Relaxed surfaces of Cs2NiAs2 (P21/c)

Miller indices refer to the conventional cell with roughly a = 9.3 Å, b = 5.8 Å, c = 5.8 Å, beta = 92.0°. A slab's termination, or an adsorbate's site, needn't be the most stable one. Unless it was free, the lattice is the bulk crystal's, which may come from another functional.

A (100) slab (4 As, 4 Cs and 2 Ni atoms), relaxed in r2SCAN:
10
Lattice="5.8408 0 0 0 5.9949 0 0 0 22.1953" pbc="T T F"
Cs 2.619 1.52 8.274
Cs 0.301 4.517 8.274
As 5.106 1.762 10.568
As 3.655 4.759 10.568
Ni 2.92 2.588 11.098
Ni 0 5.585 11.098
As 2.186 0.417 11.627
As 0.734 3.414 11.627
Cs 5.54 0.659 13.921
Cs 3.222 3.656 13.921
